Relaxed surfaces of HfZrAu4 (P4/mmm)

Miller indices refer to the conventional cell with roughly a = 3.6 Å, c = 8.7 Å. A slab's termination, or an adsorbate's site, needn't be the most stable one. Unless it was free, the lattice is the bulk crystal's, which may come from another functional.

A (110) slab (20 Au, 5 Hf and 5 Zr atoms, net moment 0.1 μB), relaxed in r2SCAN:
30
Lattice="5.0385 0 0 0 8.7724 0 0 0 25.077" pbc="T T F"
Au 2.519 1.441 7.492
Au 0 2.913 7.479
Zr 2.519 4.386 7.482
Au 0 5.86 7.479
Au 2.519 7.331 7.492
Hf 0 0 7.562
Hf 2.519 0 9.948
Zr 0 4.386 9.948
Au 0 1.442 10.049
Au 2.519 2.922 10.032
Au 2.519 5.85 10.032
Au 0 7.33 10.049
Hf 0 0 12.539
Au 2.519 1.441 12.539
Au 0 2.915 12.539
Zr 2.519 4.386 12.539
Au 0 5.857 12.539
Au 2.519 7.331 12.539
Au 0 1.442 15.028
Au 2.519 2.922 15.045
Au 2.519 5.85 15.045
Au 0 7.33 15.028
Hf 2.519 0 15.129
Zr 0 4.386 15.129
Hf 0 0 17.515
Au 2.519 1.441 17.585
Au 0 2.913 17.598
Zr 2.519 4.386 17.595
Au 0 5.86 17.598
Au 2.519 7.331 17.585

A (111) slab (20 Au, 5 Hf and 5 Zr atoms, net moment 1.7 μB), relaxed in r2SCAN with the first 12 atoms held:
30
Lattice="5.0385 0 0 2.5193 9.1269 0 0 0 26.709" pbc="T T F"
Au 2.519 0.693 11.12
Zr 5.039 2.13 11.532
Au 2.519 3.566 11.945
Au 5.039 4.951 12.343
Hf 2.519 6.345 12.743
Au 5.039 7.74 13.144
Au 2.519 9.125 13.541
Zr 2.519 1.434 13.954
Au 5.039 2.87 14.366
Au 2.519 4.256 14.764
Hf 5.039 5.65 15.165
Au 2.519 7.044 15.565
Au 5.039 6.45 7.739
Hf 2.519 7.879 8.068
Au 2.519 0.129 8.167
Au 5.039 1.453 8.695
Zr 2.519 2.807 9.112
Au 5.039 4.194 9.47
Au 2.519 5.634 9.709
Hf 5.039 7 10.334
Au 2.519 8.391 10.767
Au 5.039 8.46 15.939
Zr 5.039 0.763 16.36
Au 2.519 2.188 16.989
Au 5.039 3.602 17.229
Hf 2.519 4.983 17.536
Au 5.039 6.31 17.964
Au 2.519 7.605 18.546
Zr 5.039 9.033 18.66
Au 5.039 1.344 18.979

A (210) slab (56 Au, 14 Hf and 14 Zr atoms, net moment 3.1 μB), relaxed in r2SCAN:
84
Lattice="7.9666 0 0 0 17.5447 0 0 0 26.1532" pbc="T T F"
Au 1.076 10.06 7.645
Au 1.076 16.257 7.645
Zr 1.1 13.159 7.842
Au 3.393 11.644 8.248
Au 3.393 14.673 8.248
Au 3.385 2.935 8.32
Au 3.385 5.837 8.32
Hf 3.296 8.777 8.478
Hf 3.296 17.54 8.478
Au 5.664 1.445 9.127
Au 5.664 7.328 9.127
Au 5.641 10.185 9.052
Zr 5.577 13.159 9.094
Au 5.641 16.132 9.052
Zr 5.605 4.386 9.168
Hf 0.016 0.045 9.765
Hf 0.016 8.727 9.765
Au 0.007 2.935 9.854
Au 0.007 5.837 9.854
Au 7.912 11.647 9.871
Au 7.912 14.67 9.871
Zr 2.368 4.386 10.514
Au 2.352 1.446 10.639
Au 2.352 7.326 10.639
Zr 2.412 13.159 10.612
Au 2.419 10.231 10.762
Au 2.419 16.086 10.762
Au 4.753 2.923 11.539
Au 4.753 5.85 11.539
Hf 4.832 8.781 11.457
Au 4.838 11.701 11.509
Au 4.838 14.616 11.509
Hf 4.832 17.536 11.457
Zr 7.196 4.386 12.248
Au 7.176 1.439 12.32
Au 7.176 7.333 12.32
Au 7.207 10.194 12.269
Zr 7.241 13.159 12.257
Au 7.207 16.123 12.269
Au 1.594 2.923 13.018
Au 1.594 5.849 13.018
Hf 1.593 0 13.077
Hf 1.593 8.772 13.077
Au 1.593 11.696 13.135
Au 1.593 14.621 13.135
Au 3.977 10.212 13.833
Au 3.977 16.106 13.833
Au 3.946 1.421 13.884
Zr 3.912 4.386 13.897
Au 3.946 7.351 13.884
Zr 3.957 13.159 13.906
Au 6.315 2.929 14.645
Au 6.315 5.844 14.645
Au 6.4 11.695 14.614
Au 6.4 14.622 14.614
Hf 6.321 0.008 14.696
Hf 6.321 8.764 14.696
Au 0.767 1.458 15.391
Au 0.767 7.314 15.391
Zr 0.774 4.386 15.542
Au 0.834 10.218 15.514
Au 0.834 16.099 15.514
Zr 0.819 13.159 15.639
Au 3.241 2.875 16.282
Au 3.241 5.898 16.282
Au 3.18 11.707 16.299
Au 3.18 14.61 16.299
Hf 3.17 8.818 16.388
Hf 3.17 17.5 16.388
Au 5.489 10.217 17.027
Zr 5.549 13.159 16.985
Au 5.489 16.1 17.027
Au 5.512 1.413 17.101
Zr 5.576 4.386 17.06
Au 5.512 7.359 17.101
Hf 7.857 0.005 17.675
Hf 7.857 8.768 17.675
Au 7.769 11.708 17.834
Au 7.769 14.61 17.834
Au 7.76 2.871 17.905
Au 7.76 5.901 17.905
Zr 2.087 4.386 18.311
Au 2.11 1.287 18.508
Au 2.11 7.485 18.508

A (211) slab (28 Au, 7 Hf and 7 Zr atoms, net moment 2.7 μB), relaxed in r2SCAN:
42
Lattice="7.9666 0 0 -3.1866 8.9159 0 0 0 25.4553" pbc="T T F"
Au 1.864 3.456 7.577
Au 4.255 8.086 7.585
Hf 1.695 0.55 8.25
Zr 4.1 4.992 8.236
Au -1.456 6.588 8.494
Au 4.098 2.105 8.643
Au 6.468 3.666 8.94
Au 0.84 8.188 9.033
Zr 0.836 5.271 9.409
Hf 6.399 0.822 9.465
Au 0.756 2.379 10.102
Au 3.128 6.888 10.082
Au 3.149 3.969 10.749
Au -2.382 8.46 10.733
Zr 5.605 5.562 11.075
Hf 3.225 1.099 11.169
Au 5.61 2.699 11.702
Au 0.028 7.154 11.714
Au 0.032 4.3 12.134
Au 2.424 8.787 12.133
Hf 0 1.424 12.728
Zr 2.39 5.882 12.728
Au 2.356 2.976 13.322
Au 4.748 7.463 13.321
Au 4.752 4.609 13.741
Au 2.357 0.148 13.754
Hf 4.741 1.748 14.286
Zr -0.825 6.201 14.38
Au -0.805 3.304 14.723
Au 1.631 7.795 14.706
Au 7.21 0.469 15.353
Au 1.652 4.875 15.373
Hf 1.568 2.025 15.99
Zr 3.944 6.492 16.047
Au 3.94 3.575 16.422
Au -1.688 8.097 16.515
Au 3.868 0.742 16.813
Au -1.731 5.176 16.961
Hf 6.272 2.298 17.206
Zr 0.68 6.771 17.22
Au 0.525 3.678 17.87
Au 2.916 8.308 17.879
